Relaxed point defects in RhRu3Tl4O14 (Pmma)

Each is one defect in a periodic cell, named by the atoms that it adds and removes. Nearby atoms may have rearranged, and its site needn't be the most stable one. Unless it was free, the lattice is the bulk crystal's, which may come from another functional.

One O vacancy (O55Rh4Ru12Tl16), relaxed in r2SCAN:
87
Lattice="7.1947 -7.2246 0 7.2069 7.2368 0 0 0 10.2179" pbc="T T T"
Rh 7.194 -7.222 0.019
Tl 7.205 -3.606 0.016
Tl 10.793 -3.596 0.017
Rh 3.6 0 0.019
Rh 7.201 0.006 0.007
Rh 10.8 0.009 0.007
Tl 7.207 3.611 0.017
Tl 10.796 3.621 0.016
O 5.401 0.007 0.88
O 12.6 0.008 0.879
O 7.544 -5.712 1.274
O 5.397 -3.611 1.322
O 3.25 -1.51 1.274
O 7.572 -1.484 1.268
O 10.443 -1.476 1.281
O 3.236 1.519 1.261
O 7.558 1.491 1.281
O 10.429 1.498 1.268
O 5.403 3.62 1.32
O 7.57 5.72 1.261
O 9.006 -3.602 1.805
O 8.994 3.616 1.805
Ru 8.993 -5.408 2.54
Ru 9.003 -1.798 2.538
Tl 5.433 -1.735 2.5
Tl 12.613 -1.733 2.507
Tl 5.388 1.748 2.507
Tl 12.568 1.75 2.5
Ru 8.998 1.813 2.538
Ru 9.007 5.422 2.54
O 1.799 0.001 3.112
O 9.001 0.007 3.241
O 7.613 -4.966 3.826
O 3.181 -2.256 3.826
O 10.446 -2.155 3.835
O 7.532 -2.121 3.837
O 10.469 2.136 3.836
O 3.24 2.208 3.825
O 7.555 2.169 3.835
O 7.566 5.031 3.825
O 5.413 0.004 3.898
O 12.588 0.01 3.897
O 5.397 -3.611 4.379
O 5.403 3.619 4.364
Ru 7.199 -3.595 5.117
Ru 10.804 -3.582 5.116
Tl 7.187 -0.005 5.108
Tl 10.813 0.019 5.107
Ru 7.197 3.596 5.116
Ru 10.801 3.61 5.117
Tl 0.137 -0.013 5.225
Tl 3.462 0.015 5.225
O 8.999 -3.574 5.791
O 9.002 3.589 5.791
O 9 0.007 6.297
O 6.808 -4.989 6.42
O 3.986 -2.233 6.42
O 6.84 -2.151 6.392
O 11.135 -2.107 6.39
O 6.866 2.121 6.391
O 11.161 2.166 6.392
O 4.051 2.307 6.425
O 6.755 4.931 6.424
O 5.409 0.004 7.068
O 12.592 0.01 7.068
Ru 5.402 -1.805 7.712
Tl 1.809 -1.703 7.688
Tl 1.79 1.706 7.688
Ru 5.4 1.814 7.706
Ru 12.598 1.82 7.711
Ru 5.406 5.425 7.706
Tl 9.01 -1.743 7.77
Tl 8.99 1.758 7.77
O 5.397 -3.611 8.437
O 5.403 3.62 8.464
O 6.777 -5.743 8.997
O 9.001 -3.614 8.963
O 4.017 -1.479 8.997
O 6.864 -1.498 8.964
O 11.144 -1.5 8.971
O 4.005 1.47 8.977
O 6.856 1.514 8.971
O 11.137 1.513 8.964
O 9 3.629 8.963
O 6.802 5.77 8.977
O 9 0.007 9.368
O 1.8 0.001 9.453
